Relaxed structures from a DFT study of O at the (11-22)[1-100] symmetric tilt grain boundary in hcp Ru

They can include metastable forms and reference structures, such as a clean host or a free molecule. Learned potentials proposed many of the starting structures, and made any amorphous part.

A periodic cell (ORu175), relaxed in r2SCAN with the first 24 atoms held:
176
Lattice="9.3673 5.0477 0 0 10.0955 0 0 0 25.3809" pbc="T T T"
Ru 0.763 2.331 0
Ru 1.579 4.855 0
Ru 6.263 4.855 0
Ru 0.763 7.378 0
Ru 5.446 7.378 0
Ru 1.579 9.902 0
Ru 6.263 9.902 0
Ru 5.446 12.426 0
Ru 3.11 3.063 1.249
Ru 3.916 5.587 1.249
Ru 8.599 5.587 1.249
Ru 3.11 8.111 1.249
Ru 7.793 8.111 1.249
Ru 3.916 10.635 1.249
Ru 8.599 10.635 1.249
Ru 7.793 13.159 1.249
Ru 3.11 3.063 24.132
Ru 3.916 5.587 24.132
Ru 8.599 5.587 24.132
Ru 3.11 8.111 24.132
Ru 7.793 8.111 24.132
Ru 3.916 10.635 24.132
Ru 8.599 10.635 24.132
Ru 7.793 13.159 24.132
Ru 1.58 1.25 2.321
Ru 0.763 3.771 2.326
Ru 5.447 3.773 2.326
Ru 1.58 6.298 2.324
Ru 6.263 6.297 2.326
Ru 0.763 8.82 2.325
Ru 5.445 8.817 2.326
Ru 6.263 11.344 2.321
Ru 3.119 4.497 3.506
Ru 7.801 4.496 3.506
Ru 3.907 7.022 3.504
Ru 8.589 7.019 3.504
Ru 3.121 9.546 3.508
Ru 7.803 9.543 3.506
Ru 3.909 12.062 3.507
Ru 8.593 12.066 3.505
Ru 1.562 2.689 4.625
Ru 0.783 5.216 4.624
Ru 5.467 5.206 4.632
Ru 1.562 7.741 4.623
Ru 6.243 7.737 4.618
Ru 0.781 10.262 4.62
Ru 5.467 10.267 4.618
Ru 6.247 12.784 4.624
Ru 3.903 3.428 5.788
Ru 3.125 5.955 5.788
Ru 7.809 5.956 5.786
Ru 3.907 8.481 5.801
Ru 8.593 8.478 5.784
Ru 3.118 11.003 5.778
Ru 7.807 11.003 5.784
Ru 8.593 13.522 5.783
Ru 0.783 1.617 6.902
Ru 1.571 4.135 6.904
Ru 6.249 4.134 6.912
Ru 0.78 6.647 6.912
Ru 5.466 6.661 6.903
Ru 1.561 9.186 6.9
Ru 6.249 9.184 6.894
Ru 5.46 11.707 6.908
Ru 3.142 2.361 8.1
Ru 3.905 4.868 8.073
Ru 8.608 4.885 8.069
Ru 3.126 7.404 8.066
Ru 7.81 7.4 8.065
Ru 3.904 9.933 8.063
Ru 8.574 9.924 8.078
Ru 7.816 12.454 8.069
Ru 6.259 10.631 9.144
Ru 0.794 3.066 9.18
Ru 5.449 3.078 9.159
Ru 1.579 5.591 9.185
Ru 6.252 5.591 9.18
Ru 0.779 8.122 9.183
Ru 5.458 8.117 9.179
Ru 1.586 10.643 9.178
Ru 3.096 3.804 10.336
Ru 3.922 6.319 10.364
Ru 8.604 6.325 10.363
Ru 3.11 8.824 10.375
Ru 7.783 8.844 10.371
Ru 8.601 11.378 10.372
Ru 7.797 13.897 10.369
Ru 1.55 1.976 11.438
Ru 0.767 4.513 11.439
Ru 5.439 4.51 11.416
Ru 1.578 7.04 11.443
Ru 6.265 7.037 11.438
Ru 5.45 9.527 11.386
Ru 0.777 9.563 11.429
O 4.394 11.378 11.39
Ru 6.307 12.066 11.413
Ru 3.907 2.744 12.725
Ru 3.113 5.233 12.694
Ru 7.791 5.234 12.694
Ru 3.925 7.766 12.681
Ru 8.633 7.75 12.678
Ru 3.107 10.291 12.699
Ru 7.79 10.272 12.701
Ru 8.59 12.803 12.683
Ru 1.58 1.991 13.949
Ru 0.769 4.509 13.943
Ru 5.452 4.512 13.932
Ru 1.572 7.03 13.932
Ru 6.259 7.034 13.932
Ru 5.45 9.548 13.941
Ru 0.772 9.56 13.931
Ru 6.272 12.078 13.953
Ru 3.098 3.804 15.032
Ru 3.921 6.322 15.017
Ru 8.606 6.318 15.014
Ru 7.793 8.841 15.007
Ru 3.103 8.855 15.003
Ru 3.93 11.379 15.034
Ru 8.608 11.375 15.016
Ru 7.79 13.901 15.02
Ru 0.774 3.08 16.199
Ru 5.462 3.078 16.198
Ru 1.567 5.603 16.197
Ru 6.249 5.599 16.195
Ru 0.779 8.128 16.192
Ru 5.463 8.124 16.192
Ru 1.566 10.648 16.194
Ru 6.251 10.646 16.193
Ru 3.123 2.357 17.319
Ru 3.907 4.882 17.318
Ru 8.588 4.881 17.314
Ru 3.124 7.407 17.313
Ru 7.806 7.405 17.313
Ru 3.905 9.929 17.312
Ru 8.588 9.93 17.317
Ru 7.808 12.451 17.312
Ru 0.78 1.62 18.474
Ru 1.563 4.145 18.477
Ru 6.247 4.144 18.474
Ru 0.78 6.669 18.474
Ru 5.464 6.67 18.474
Ru 1.563 9.191 18.473
Ru 6.248 9.19 18.474
Ru 5.464 11.715 18.474
Ru 3.906 3.431 19.599
Ru 3.123 5.956 19.598
Ru 7.807 5.956 19.596
Ru 3.905 8.478 19.597
Ru 8.59 8.479 19.598
Ru 3.123 11.001 19.596
Ru 7.806 11.003 19.597
Ru 8.59 13.527 19.597
Ru 1.563 2.692 20.758
Ru 0.782 5.216 20.758
Ru 5.465 5.217 20.758
Ru 1.562 7.74 20.759
Ru 6.247 7.74 20.759
Ru 0.782 10.265 20.758
Ru 5.465 10.264 20.758
Ru 6.246 12.787 20.759
Ru 3.12 4.497 21.875
Ru 7.803 4.497 21.874
Ru 3.908 7.02 21.876
Ru 8.592 7.021 21.876
Ru 3.119 9.544 21.875
Ru 7.803 9.545 21.875
Ru 3.908 12.068 21.877
Ru 8.592 12.069 21.876
Ru 1.58 1.251 23.058
Ru 0.763 3.773 23.056
Ru 5.447 3.773 23.056
Ru 1.58 6.299 23.057
Ru 6.263 6.298 23.058
Ru 0.763 8.821 23.056
Ru 5.446 8.82 23.056
Ru 6.263 11.346 23.057

A periodic cell (ORu175), relaxed in r2SCAN with the first 24 atoms held:
176
Lattice="9.3673 5.0477 0 0 10.0955 0 0 0 25.3809" pbc="T T T"
Ru 0.763 2.331 0
Ru 1.579 4.855 0
Ru 6.263 4.855 0
Ru 0.763 7.378 0
Ru 5.446 7.378 0
Ru 1.579 9.902 0
Ru 6.263 9.902 0
Ru 5.446 12.426 0
Ru 3.11 3.063 1.249
Ru 3.916 5.587 1.249
Ru 8.599 5.587 1.249
Ru 3.11 8.111 1.249
Ru 7.793 8.111 1.249
Ru 3.916 10.635 1.249
Ru 8.599 10.635 1.249
Ru 7.793 13.159 1.249
Ru 3.11 3.063 24.132
Ru 3.916 5.587 24.132
Ru 8.599 5.587 24.132
Ru 3.11 8.111 24.132
Ru 7.793 8.111 24.132
Ru 3.916 10.635 24.132
Ru 8.599 10.635 24.132
Ru 7.793 13.159 24.132
Ru 1.579 1.251 2.323
Ru 0.762 3.773 2.325
Ru 5.446 3.773 2.325
Ru 1.579 6.298 2.322
Ru 6.263 6.298 2.322
Ru 0.763 8.82 2.325
Ru 5.446 8.821 2.326
Ru 6.263 11.347 2.322
Ru 3.119 4.499 3.505
Ru 7.803 4.499 3.506
Ru 3.907 7.021 3.505
Ru 8.59 7.021 3.505
Ru 3.118 9.546 3.506
Ru 7.802 9.545 3.506
Ru 3.907 12.068 3.503
Ru 8.59 12.069 3.504
Ru 1.562 2.694 4.622
Ru 0.782 5.22 4.622
Ru 5.465 5.221 4.625
Ru 1.561 7.744 4.623
Ru 6.244 7.743 4.625
Ru 0.782 10.268 4.623
Ru 5.466 10.266 4.625
Ru 6.245 12.789 4.622
Ru 3.906 3.432 5.783
Ru 3.121 5.959 5.782
Ru 7.805 5.958 5.784
Ru 3.905 8.484 5.78
Ru 8.587 8.482 5.783
Ru 3.125 11.007 5.785
Ru 7.806 11.006 5.783
Ru 8.591 13.529 5.783
Ru 0.778 1.623 6.905
Ru 1.563 4.147 6.904
Ru 6.245 4.144 6.907
Ru 0.78 6.67 6.906
Ru 5.464 6.662 6.912
Ru 1.563 9.194 6.904
Ru 6.246 9.191 6.906
Ru 5.465 11.719 6.901
Ru 3.123 2.36 8.061
Ru 3.901 4.884 8.066
Ru 8.586 4.882 8.065
Ru 3.126 7.409 8.067
Ru 7.812 7.413 8.069
Ru 3.905 9.942 8.083
Ru 8.59 9.93 8.067
Ru 7.806 12.454 8.064
Ru 0.78 3.082 9.184
Ru 5.461 3.073 9.197
Ru 1.561 5.604 9.188
Ru 6.256 5.601 9.187
Ru 0.776 8.124 9.175
Ru 5.463 8.13 9.183
Ru 1.567 10.653 9.181
Ru 6.249 10.652 9.177
Ru 3.111 3.82 10.349
Ru 3.916 6.329 10.362
Ru 8.624 6.33 10.376
Ru 3.104 8.852 10.362
Ru 7.795 8.851 10.371
Ru 3.918 11.378 10.364
Ru 8.594 11.383 10.378
Ru 7.804 13.904 10.367
Ru 0.788 4.5 11.44
Ru 5.468 4.525 11.369
Ru 1.558 7.05 11.43
Ru 6.255 7.045 11.437
Ru 0.786 9.557 11.446
Ru 5.446 9.57 11.442
Ru 6.276 12.075 11.443
Ru 1.573 1.978 11.458
Ru 3.136 5.269 12.634
Ru 7.78 5.233 12.688
Ru 3.913 7.782 12.7
Ru 8.595 7.761 12.685
Ru 3.15 10.321 12.696
Ru 7.796 10.274 12.69
Ru 8.621 12.808 12.688
O 3.876 3.541 13.288
Ru 1.528 1.946 13.916
Ru 0.752 4.504 13.939
Ru 5.503 4.49 13.918
Ru 1.59 7.015 13.934
Ru 6.257 7.031 13.947
Ru 0.78 9.538 13.937
Ru 5.452 9.567 13.944
Ru 6.293 12.055 13.937
Ru 3.932 6.339 15.03
Ru 8.621 6.323 15.011
Ru 3.103 8.826 15.023
Ru 7.794 8.837 15.009
Ru 3.913 11.32 15.048
Ru 8.587 11.378 15.003
Ru 7.795 13.898 15.011
Ru 3.073 3.76 15.069
Ru 0.782 3.068 16.191
Ru 5.466 3.053 16.192
Ru 1.567 5.582 16.199
Ru 6.245 5.581 16.182
Ru 0.778 8.113 16.197
Ru 5.466 8.115 16.201
Ru 1.568 10.633 16.199
Ru 6.255 10.634 16.209
Ru 3.12 2.354 17.314
Ru 3.904 4.867 17.315
Ru 8.584 4.873 17.317
Ru 3.124 7.397 17.317
Ru 7.801 7.391 17.31
Ru 3.903 9.938 17.308
Ru 8.595 9.919 17.315
Ru 7.807 12.446 17.313
Ru 0.778 1.615 18.475
Ru 1.562 4.144 18.48
Ru 6.248 4.141 18.475
Ru 0.781 6.662 18.474
Ru 5.466 6.671 18.481
Ru 1.561 9.184 18.477
Ru 6.246 9.184 18.475
Ru 5.463 11.713 18.476
Ru 3.905 3.429 19.601
Ru 3.122 5.95 19.597
Ru 7.805 5.95 19.597
Ru 3.905 8.47 19.601
Ru 8.588 8.474 19.596
Ru 3.124 10.992 19.6
Ru 7.805 10.998 19.596
Ru 8.591 13.522 19.597
Ru 1.562 2.687 20.759
Ru 0.78 5.215 20.76
Ru 5.465 5.213 20.758
Ru 1.563 7.738 20.758
Ru 6.247 7.737 20.762
Ru 0.781 10.262 20.759
Ru 5.465 10.261 20.759
Ru 6.245 12.784 20.759
Ru 3.118 4.494 21.877
Ru 7.803 4.495 21.875
Ru 3.908 7.017 21.877
Ru 8.592 7.018 21.876
Ru 3.12 9.543 21.875
Ru 7.803 9.543 21.875
Ru 3.908 12.065 21.877
Ru 8.591 12.067 21.877
Ru 1.581 1.249 23.057
Ru 0.763 3.771 23.056
Ru 5.446 3.772 23.058
Ru 1.58 6.296 23.06
Ru 6.263 6.296 23.058
Ru 0.762 8.82 23.057
Ru 5.446 8.819 23.057
Ru 6.264 11.345 23.057

A slab (ORu176), relaxed in r2SCAN with the first 24 atoms held:
177
Lattice="9.3673 5.0477 0 0 10.0955 0 0 0 36.82" pbc="T T F"
Ru 3.11 3.058 16.586
Ru 3.917 5.582 16.586
Ru 8.601 5.582 16.586
Ru 3.11 8.106 16.586
Ru 7.793 8.106 16.586
Ru 3.917 10.629 16.586
Ru 8.601 10.63 16.586
Ru 7.793 13.153 16.586
Ru 0.765 2.327 17.836
Ru 1.579 4.851 17.836
Ru 6.262 4.851 17.836
Ru 0.765 7.375 17.836
Ru 5.448 7.375 17.836
Ru 1.579 9.899 17.836
Ru 6.262 9.899 17.836
Ru 5.448 12.423 17.836
Ru 3.112 3.066 19.086
Ru 3.915 5.59 19.086
Ru 8.599 5.59 19.086
Ru 3.112 8.114 19.086
Ru 7.795 8.114 19.086
Ru 3.915 10.637 19.086
Ru 8.599 10.637 19.086
Ru 7.795 13.161 19.086
Ru 1.54 1.993 6.497
Ru 0.804 4.513 6.497
Ru 5.488 4.513 6.497
Ru 1.54 7.041 6.497
Ru 6.223 7.041 6.497
Ru 0.804 9.56 6.497
Ru 5.488 9.56 6.497
Ru 6.223 12.088 6.497
Ru 3.142 3.807 7.472
Ru 3.887 6.331 7.471
Ru 8.57 6.331 7.471
Ru 3.142 8.855 7.472
Ru 7.825 8.855 7.472
Ru 3.887 11.379 7.471
Ru 8.57 11.379 7.471
Ru 7.825 13.903 7.472
Ru 0.764 3.061 8.644
Ru 5.447 3.061 8.644
Ru 1.58 5.585 8.643
Ru 6.264 5.585 8.643
Ru 0.764 8.108 8.644
Ru 5.447 8.108 8.644
Ru 1.58 10.633 8.643
Ru 6.264 10.633 8.643
Ru 3.132 2.359 9.762
Ru 3.895 4.882 9.761
Ru 8.579 4.882 9.761
Ru 3.132 7.407 9.762
Ru 7.815 7.407 9.762
Ru 3.895 9.93 9.761
Ru 8.579 9.93 9.761
Ru 7.815 12.454 9.762
Ru 0.779 1.607 10.931
Ru 1.565 4.131 10.931
Ru 6.249 4.131 10.931
Ru 0.779 6.655 10.931
Ru 5.463 6.655 10.931
Ru 1.565 9.178 10.931
Ru 6.249 9.178 10.931
Ru 5.463 11.703 10.931
Ru 3.905 3.428 12.053
Ru 3.122 5.951 12.052
Ru 7.806 5.951 12.052
Ru 3.906 8.475 12.053
Ru 8.589 8.475 12.053
Ru 3.122 10.999 12.051
Ru 7.806 10.999 12.052
Ru 8.589 13.523 12.053
Ru 1.561 2.684 13.21
Ru 0.783 5.208 13.21
Ru 5.466 5.208 13.21
Ru 1.561 7.731 13.21
Ru 6.245 7.731 13.21
Ru 0.783 10.256 13.21
Ru 5.466 10.256 13.21
Ru 6.245 12.779 13.21
Ru 3.119 4.49 14.331
Ru 7.803 4.49 14.332
Ru 3.91 7.012 14.333
Ru 8.593 7.012 14.333
Ru 3.119 9.538 14.331
Ru 7.803 9.537 14.331
Ru 3.91 12.06 14.333
Ru 8.593 12.06 14.333
Ru 1.58 1.245 15.513
Ru 0.765 3.768 15.511
Ru 5.448 3.768 15.511
Ru 1.58 6.293 15.513
Ru 6.263 6.293 15.513
Ru 0.765 8.816 15.511
Ru 5.448 8.816 15.511
Ru 6.263 11.341 15.513
Ru 1.581 1.254 20.162
Ru 0.762 3.777 20.163
Ru 5.446 3.777 20.164
Ru 1.581 6.301 20.162
Ru 6.264 6.301 20.163
Ru 0.762 8.824 20.164
Ru 5.446 8.824 20.163
Ru 6.265 11.349 20.162
Ru 3.12 4.497 21.343
Ru 7.805 4.498 21.344
Ru 3.907 7.021 21.344
Ru 8.592 7.021 21.343
Ru 3.12 9.546 21.344
Ru 7.804 9.545 21.344
Ru 3.908 12.068 21.343
Ru 8.591 12.068 21.343
Ru 1.563 2.694 22.461
Ru 0.782 5.217 22.463
Ru 5.466 5.217 22.462
Ru 1.563 7.74 22.461
Ru 6.248 7.74 22.461
Ru 0.782 10.264 22.462
Ru 5.466 10.265 22.462
Ru 6.247 12.789 22.461
Ru 3.906 3.427 23.62
Ru 3.123 5.952 23.62
Ru 7.806 5.951 23.619
Ru 3.908 8.474 23.615
Ru 8.59 8.474 23.619
Ru 3.122 10.999 23.621
Ru 7.805 10.998 23.62
Ru 8.59 13.522 23.618
Ru 1.558 9.203 24.749
Ru 0.784 1.63 24.756
Ru 1.559 4.152 24.754
Ru 6.241 4.155 24.754
Ru 0.783 6.678 24.752
Ru 5.466 6.679 24.753
Ru 6.243 9.201 24.753
Ru 5.467 11.726 24.755
Ru 3.121 2.346 25.895
Ru 3.908 4.866 25.894
Ru 8.59 4.868 25.889
Ru 3.123 7.394 25.884
Ru 7.808 7.392 25.892
Ru 3.909 9.919 25.894
Ru 8.59 9.915 25.894
Ru 7.801 12.439 25.889
Ru 1.556 5.622 27.045
Ru 6.239 5.614 27.049
Ru 0.785 8.142 27.047
Ru 0.787 3.089 27.056
Ru 5.469 3.086 27.051
Ru 5.473 8.137 27.053
Ru 1.562 10.656 27.06
Ru 6.235 10.664 27.057
Ru 3.1 8.822 28.136
Ru 3.114 3.789 28.171
Ru 3.929 6.309 28.164
Ru 8.616 6.315 28.182
Ru 7.781 8.845 28.175
Ru 3.905 11.356 28.18
Ru 8.603 11.368 28.17
Ru 7.793 13.894 28.171
Ru 1.534 2.028 29.314
Ru 0.801 4.541 29.33
Ru 5.488 4.53 29.34
Ru 1.546 7.066 29.34
Ru 6.224 7.061 29.343
Ru 5.477 9.587 29.34
Ru 6.237 12.123 29.332
Ru 0.838 9.581 29.351
Ru 3.148 5.247 30.307
Ru 7.828 5.251 30.325
Ru 3.86 7.792 30.308
Ru 8.556 7.788 30.317
Ru 7.827 10.306 30.32
Ru 8.573 12.829 30.315
Ru 3.925 2.746 30.405
Ru 3.162 10.262 30.442
O 3.377 11.599 31.74

A slab (ORu176), relaxed in r2SCAN with the first 24 atoms held:
177
Lattice="9.3673 5.0477 0 0 10.0955 0 0 0 36.82" pbc="T T F"
Ru 3.11 3.058 16.586
Ru 3.917 5.582 16.586
Ru 8.601 5.582 16.586
Ru 3.11 8.106 16.586
Ru 7.793 8.106 16.586
Ru 3.917 10.629 16.586
Ru 8.601 10.63 16.586
Ru 7.793 13.153 16.586
Ru 0.765 2.327 17.836
Ru 1.579 4.851 17.836
Ru 6.262 4.851 17.836
Ru 0.765 7.375 17.836
Ru 5.448 7.375 17.836
Ru 1.579 9.899 17.836
Ru 6.262 9.899 17.836
Ru 5.448 12.423 17.836
Ru 3.112 3.066 19.086
Ru 3.915 5.59 19.086
Ru 8.599 5.59 19.086
Ru 3.112 8.114 19.086
Ru 7.795 8.114 19.086
Ru 3.915 10.637 19.086
Ru 8.599 10.637 19.086
Ru 7.795 13.161 19.086
Ru 1.54 1.993 6.497
Ru 0.804 4.513 6.497
Ru 5.488 4.513 6.497
Ru 1.54 7.041 6.497
Ru 6.223 7.041 6.497
Ru 0.804 9.561 6.497
Ru 5.488 9.56 6.497
Ru 6.223 12.089 6.497
Ru 3.142 3.807 7.472
Ru 3.887 6.331 7.471
Ru 8.57 6.331 7.471
Ru 3.142 8.855 7.472
Ru 7.825 8.855 7.472
Ru 3.887 11.379 7.471
Ru 8.571 11.379 7.471
Ru 7.825 13.903 7.472
Ru 0.764 3.061 8.644
Ru 5.447 3.061 8.645
Ru 1.58 5.585 8.643
Ru 6.264 5.585 8.643
Ru 0.764 8.108 8.645
Ru 5.447 8.108 8.644
Ru 1.58 10.633 8.643
Ru 6.264 10.633 8.643
Ru 3.132 2.359 9.762
Ru 3.895 4.883 9.761
Ru 8.579 4.882 9.761
Ru 3.132 7.407 9.762
Ru 7.815 7.407 9.762
Ru 3.895 9.93 9.761
Ru 8.579 9.93 9.761
Ru 7.815 12.454 9.762
Ru 0.779 1.607 10.931
Ru 1.565 4.131 10.931
Ru 6.249 4.131 10.931
Ru 0.779 6.655 10.931
Ru 5.463 6.655 10.931
Ru 1.565 9.179 10.931
Ru 6.249 9.178 10.931
Ru 5.463 11.703 10.931
Ru 3.905 3.428 12.053
Ru 3.122 5.951 12.051
Ru 7.806 5.951 12.052
Ru 3.905 8.475 12.053
Ru 8.589 8.475 12.053
Ru 3.122 10.999 12.051
Ru 7.806 10.999 12.051
Ru 8.589 13.523 12.053
Ru 1.561 2.684 13.21
Ru 0.783 5.208 13.21
Ru 5.466 5.208 13.21
Ru 1.561 7.731 13.21
Ru 6.245 7.731 13.21
Ru 0.783 10.256 13.21
Ru 5.466 10.256 13.21
Ru 6.245 12.779 13.21
Ru 3.119 4.49 14.331
Ru 7.803 4.49 14.332
Ru 3.91 7.013 14.333
Ru 8.593 7.013 14.333
Ru 3.119 9.538 14.332
Ru 7.803 9.538 14.332
Ru 3.91 12.06 14.333
Ru 8.593 12.06 14.333
Ru 1.58 1.245 15.513
Ru 0.765 3.768 15.511
Ru 5.448 3.768 15.511
Ru 1.58 6.293 15.513
Ru 6.263 6.293 15.513
Ru 0.765 8.816 15.511
Ru 5.448 8.816 15.511
Ru 6.263 11.341 15.513
Ru 1.581 1.254 20.161
Ru 0.763 3.777 20.165
Ru 5.446 3.777 20.163
Ru 1.581 6.301 20.162
Ru 6.264 6.301 20.162
Ru 0.763 8.824 20.164
Ru 5.447 8.825 20.163
Ru 6.264 11.349 20.163
Ru 3.12 4.498 21.344
Ru 7.804 4.498 21.344
Ru 3.908 7.021 21.342
Ru 8.592 7.021 21.343
Ru 3.121 9.545 21.344
Ru 7.805 9.545 21.344
Ru 3.908 12.069 21.343
Ru 8.592 12.069 21.343
Ru 1.563 2.693 22.462
Ru 0.783 5.216 22.461
Ru 5.466 5.216 22.461
Ru 1.563 7.743 22.461
Ru 6.247 7.74 22.46
Ru 0.783 10.267 22.462
Ru 5.466 10.265 22.461
Ru 6.247 12.787 22.46
Ru 3.905 3.425 23.619
Ru 3.123 5.951 23.621
Ru 7.806 5.951 23.62
Ru 3.908 8.475 23.616
Ru 8.589 8.474 23.62
Ru 3.122 10.999 23.621
Ru 7.806 11 23.62
Ru 8.59 13.525 23.617
Ru 0.784 1.631 24.761
Ru 1.56 4.153 24.753
Ru 6.245 4.155 24.753
Ru 0.782 6.68 24.75
Ru 5.467 6.679 24.754
Ru 1.562 9.202 24.754
Ru 6.243 9.201 24.752
Ru 5.468 11.726 24.753
Ru 3.121 2.345 25.892
Ru 3.909 4.869 25.888
Ru 8.592 4.87 25.891
Ru 3.117 7.387 25.885
Ru 7.807 7.392 25.896
Ru 3.905 9.914 25.89
Ru 8.594 9.918 25.889
Ru 7.802 12.438 25.888
Ru 5.468 3.087 27.047
Ru 1.549 5.611 27.05
Ru 0.795 8.14 27.048
Ru 5.473 8.139 27.047
Ru 0.79 3.09 27.064
Ru 6.238 5.614 27.052
Ru 1.561 10.67 27.063
Ru 6.24 10.663 27.053
Ru 3.104 3.784 28.167
Ru 3.929 6.305 28.166
Ru 8.617 6.324 28.19
Ru 3.1 8.839 28.161
Ru 7.798 8.842 28.163
Ru 3.924 11.35 28.161
Ru 8.604 11.368 28.164
Ru 7.785 13.895 28.175
Ru 5.495 4.543 29.347
Ru 0.787 4.55 29.339
Ru 1.542 7.056 29.341
Ru 6.229 7.079 29.338
Ru 0.769 9.539 29.318
Ru 5.482 9.594 29.348
Ru 6.22 12.124 29.342
Ru 1.545 1.991 29.444
Ru 3.891 2.744 30.313
Ru 7.819 5.245 30.329
Ru 3.134 5.272 30.309
Ru 3.898 7.777 30.312
Ru 8.532 7.798 30.324
Ru 7.817 10.305 30.315
Ru 8.545 12.822 30.322
Ru 3.174 10.219 30.376
O 2.486 1.721 31.286

A slab (ORu176, net moment 0.4 μB), relaxed in r2SCAN with the first 24 atoms held:
177
Lattice="9.3673 5.0477 0 0 10.0955 0 0 0 36.82" pbc="T T F"
Ru 3.11 3.058 16.586
Ru 3.917 5.582 16.586
Ru 8.601 5.582 16.586
Ru 3.11 8.106 16.586
Ru 7.793 8.106 16.586
Ru 3.917 10.629 16.586
Ru 8.601 10.63 16.586
Ru 7.793 13.153 16.586
Ru 0.765 2.327 17.836
Ru 1.579 4.851 17.836
Ru 6.262 4.851 17.836
Ru 0.765 7.375 17.836
Ru 5.448 7.375 17.836
Ru 1.579 9.899 17.836
Ru 6.262 9.899 17.836
Ru 5.448 12.423 17.836
Ru 3.112 3.066 19.086
Ru 3.915 5.59 19.086
Ru 8.599 5.59 19.086
Ru 3.112 8.114 19.086
Ru 7.795 8.114 19.086
Ru 3.915 10.637 19.086
Ru 8.599 10.637 19.086
Ru 7.795 13.161 19.086
Ru 1.54 1.993 6.497
Ru 0.804 4.513 6.497
Ru 5.487 4.513 6.497
Ru 1.54 7.041 6.497
Ru 6.223 7.041 6.497
Ru 0.804 9.56 6.497
Ru 5.487 9.56 6.497
Ru 6.223 12.088 6.497
Ru 3.142 3.807 7.472
Ru 3.887 6.331 7.471
Ru 8.57 6.331 7.471
Ru 3.142 8.855 7.472
Ru 7.825 8.855 7.472
Ru 3.887 11.379 7.471
Ru 8.57 11.379 7.471
Ru 7.825 13.903 7.472
Ru 0.764 3.061 8.644
Ru 5.447 3.061 8.644
Ru 1.58 5.585 8.643
Ru 6.264 5.585 8.643
Ru 0.764 8.108 8.644
Ru 5.447 8.108 8.644
Ru 1.58 10.633 8.643
Ru 6.264 10.633 8.643
Ru 3.132 2.359 9.762
Ru 3.895 4.883 9.761
Ru 8.579 4.883 9.761
Ru 3.132 7.407 9.762
Ru 7.815 7.407 9.762
Ru 3.895 9.93 9.761
Ru 8.579 9.93 9.761
Ru 7.815 12.454 9.762
Ru 0.779 1.607 10.931
Ru 1.565 4.131 10.931
Ru 6.248 4.131 10.931
Ru 0.779 6.655 10.931
Ru 5.463 6.655 10.931
Ru 1.565 9.179 10.931
Ru 6.248 9.179 10.931
Ru 5.463 11.703 10.931
Ru 3.905 3.428 12.053
Ru 3.122 5.951 12.052
Ru 7.805 5.951 12.052
Ru 3.905 8.475 12.053
Ru 8.589 8.475 12.053
Ru 3.122 10.999 12.052
Ru 7.805 10.999 12.051
Ru 8.589 13.523 12.053
Ru 1.561 2.684 13.21
Ru 0.783 5.208 13.21
Ru 5.466 5.208 13.21
Ru 1.561 7.731 13.21
Ru 6.245 7.731 13.21
Ru 0.783 10.256 13.21
Ru 5.466 10.256 13.21
Ru 6.244 12.779 13.21
Ru 3.119 4.49 14.332
Ru 7.803 4.49 14.332
Ru 3.91 7.013 14.333
Ru 8.593 7.013 14.333
Ru 3.119 9.538 14.331
Ru 7.803 9.538 14.332
Ru 3.91 12.06 14.333
Ru 8.593 12.06 14.333
Ru 1.579 1.245 15.513
Ru 0.765 3.768 15.512
Ru 5.448 3.768 15.511
Ru 1.58 6.293 15.513
Ru 6.263 6.293 15.513
Ru 0.764 8.815 15.511
Ru 5.448 8.816 15.511
Ru 6.263 11.34 15.513
Ru 1.581 1.253 20.161
Ru 0.763 3.777 20.165
Ru 5.447 3.777 20.163
Ru 1.581 6.303 20.163
Ru 6.264 6.301 20.162
Ru 0.762 8.825 20.165
Ru 5.446 8.825 20.164
Ru 6.264 11.35 20.161
Ru 3.121 4.498 21.344
Ru 7.805 4.498 21.345
Ru 3.908 7.021 21.344
Ru 8.592 7.021 21.344
Ru 3.12 9.546 21.344
Ru 7.804 9.546 21.342
Ru 3.908 12.068 21.343
Ru 8.592 12.069 21.343
Ru 1.562 2.696 22.462
Ru 0.782 5.217 22.461
Ru 5.466 5.219 22.462
Ru 1.562 7.74 22.463
Ru 6.247 7.74 22.461
Ru 0.783 10.264 22.465
Ru 5.466 10.264 22.461
Ru 6.247 12.788 22.461
Ru 3.908 3.428 23.616
Ru 3.123 5.953 23.62
Ru 7.806 5.952 23.621
Ru 3.907 8.473 23.618
Ru 8.589 8.472 23.616
Ru 3.122 11 23.619
Ru 7.806 10.999 23.621
Ru 8.59 13.523 23.622
Ru 1.557 4.156 24.749
Ru 0.784 1.633 24.757
Ru 6.246 4.154 24.752
Ru 0.781 6.68 24.759
Ru 5.469 6.677 24.756
Ru 1.558 9.204 24.757
Ru 6.244 9.203 24.752
Ru 5.468 11.726 24.756
Ru 3.121 2.349 25.881
Ru 3.91 4.87 25.891
Ru 8.59 4.863 25.896
Ru 3.117 7.393 25.892
Ru 7.807 7.389 25.892
Ru 3.903 9.916 25.887
Ru 8.595 9.913 25.887
Ru 7.808 12.44 25.895
Ru 1.557 5.61 27.034
Ru 6.241 5.616 27.047
Ru 5.467 8.144 27.05
Ru 0.79 3.088 27.053
Ru 5.475 3.091 27.051
Ru 0.798 8.136 27.068
Ru 1.56 10.657 27.057
Ru 6.246 10.667 27.051
Ru 3.913 11.359 28.148
Ru 3.099 3.798 28.16
Ru 3.884 6.325 28.175
Ru 8.611 6.299 28.173
Ru 3.127 8.848 28.18
Ru 7.796 8.844 28.16
Ru 8.593 11.36 28.17
Ru 7.783 13.885 28.177
Ru 1.539 2.01 29.34
Ru 0.81 4.545 29.342
Ru 5.465 4.561 29.333
Ru 6.215 7.077 29.345
Ru 5.501 9.612 29.344
Ru 1.562 7.082 29.434
Ru 0.793 9.591 29.406
Ru 6.192 12.122 29.351
Ru 3.89 2.734 30.312
Ru 3.157 5.209 30.333
Ru 7.759 5.288 30.325
Ru 3.962 7.755 30.326
Ru 8.564 7.769 30.308
Ru 3.198 10.337 30.319
Ru 7.811 10.284 30.308
Ru 8.549 12.781 30.312
O 0.994 8.273 30.959
